Relaxed structures: R-3m Ba3P2O8(0001) on P63/mmc WSe2(0001)

1 cell of Ba3P2O8(0001) on 3 of WSe2(0001), with [1-210] along [1-100]; the film is strained by +2.5% and +2.5% in the plane and −1.4% along its normal. The learned potential PET-MAD placed the film on the substrate, for up to three pairs of terminations. DFT then relaxed up to 6 Å on each side of the interface, with the rest of the substrate held and the rest of the film rigid, and the same atoms of each slab alone.

The interface (9 Ba, 24 O, 6 P, 24 Se and 12 W atoms), relaxed in r2SCAN+rVV10:
75
Lattice="0 5.7146 0 -4.949 -2.8573 0 0 0 60.48" pbc="T T F"
Se -4.942 0.946 7.81
Se -1.643 0.946 7.81
Se -3.293 3.803 7.81
W -4.945 -0.959 9.474
W -3.296 1.898 9.474
W -1.646 4.755 9.474
Se -4.945 0.945 11.134
Se -1.646 0.945 11.134
Se -3.295 3.802 11.134
Se -1.65 -0.952 14.45
Se -3.299 1.905 14.45
Se 0 1.905 14.45
W -3.299 -1.905 16.116
W -1.65 0.952 16.116
W 0 3.81 16.116
Se -1.65 -0.952 17.783
Se -3.299 1.905 17.783
Se 0 1.905 17.783
Se -3.299 -1.905 20.992
Se -1.65 0.952 20.992
Se 0 3.81 20.992
W -1.65 -0.952 22.658
W -3.299 1.905 22.658
W 0 1.905 22.658
Se -3.299 -1.905 24.324
Se -1.65 0.952 24.324
Se 0 3.81 24.324
Se -4.948 -0.946 27.599
Se -1.648 -0.946 27.599
Se -3.298 1.911 27.599
W -3.299 -1.899 29.264
W -4.948 0.959 29.266
W -1.649 0.959 29.266
Se -1.643 -0.943 30.932
Se -3.298 1.904 30.932
Se -0.005 1.915 30.932
Ba -3.287 -1.897 34.025
O -0.877 -0.283 34.398
O -3.094 0.924 34.398
O -0.94 2.241 34.4
P -1.637 0.96 34.928
Ba -4.935 0.961 36.419
O -3.287 -1.898 36.484
O -1.639 0.958 36.472
P -3.287 -1.897 38.027
O -4.022 -0.627 38.529
O -4.019 2.545 38.529
O -1.818 3.819 38.528
Ba -1.637 0.96 39.06
Ba -4.934 0.959 40.757
O -4.75 -1.915 41.293
O -2.568 -0.623 41.293
O -2.541 2.555 41.293
P -3.286 3.815 41.812
O -4.938 0.957 43.339
Ba -1.637 0.958 43.343
O -3.285 3.814 43.348
P -4.937 0.958 44.875
O -3.472 0.973 45.393
O -0.705 2.538 45.393
O -0.732 5.076 45.394
Ba -3.287 -1.897 45.931
Ba -1.635 0.959 47.628
O -4.191 -0.303 48.164
O -4.217 2.234 48.164
O -1.451 3.8 48.164
P -4.935 0.958 48.671
O -4.934 0.956 50.213
O -1.63 0.961 50.186
Ba -3.29 -1.899 50.263
P -1.635 0.958 51.731
O -2.354 -0.311 52.254
O -0.18 0.972 52.266
O -2.377 2.212 52.257
Ba -4.934 0.962 52.677

The strained slab of R-3m Ba3P2O8(0001) alone (9 Ba, 24 O and 6 P atoms), relaxed in r2SCAN+rVV10:
39
Lattice="0 5.7146 0 -4.949 -2.8573 0 0 0 32" pbc="T T F"
Ba -3.285 -1.896 6.674
O -0.903 -0.298 7.065
O -3.092 0.955 7.067
O -0.912 2.225 7.065
P -1.635 0.961 7.596
O -3.284 -1.896 9.132
Ba -4.936 0.961 9.079
O -1.634 0.96 9.14
P -3.285 -1.896 10.676
O -4.021 -0.626 11.179
O -4.017 2.546 11.178
O -1.817 3.82 11.18
Ba -1.636 0.962 11.712
Ba -4.933 0.961 13.409
O -4.749 -1.914 13.945
O -2.567 -0.622 13.945
O -2.54 2.556 13.945
P -3.285 3.817 14.464
O -4.937 0.958 15.991
Ba -1.636 0.959 15.995
O -3.284 3.816 16
P -4.936 0.959 17.527
O -3.471 0.974 18.045
O -0.704 2.539 18.046
O -0.731 5.077 18.046
Ba -3.286 -1.896 18.583
Ba -1.634 0.961 20.28
O -4.189 -0.301 20.817
O -4.216 2.235 20.816
O -1.45 3.801 20.817
P -4.934 0.959 21.323
O -1.629 0.962 22.838
Ba -3.289 -1.897 22.915
O -4.933 0.957 22.866
P -1.634 0.959 24.383
O -2.353 -0.309 24.906
O -0.179 0.973 24.918
O -2.376 2.213 24.909
Ba -4.933 0.963 25.329
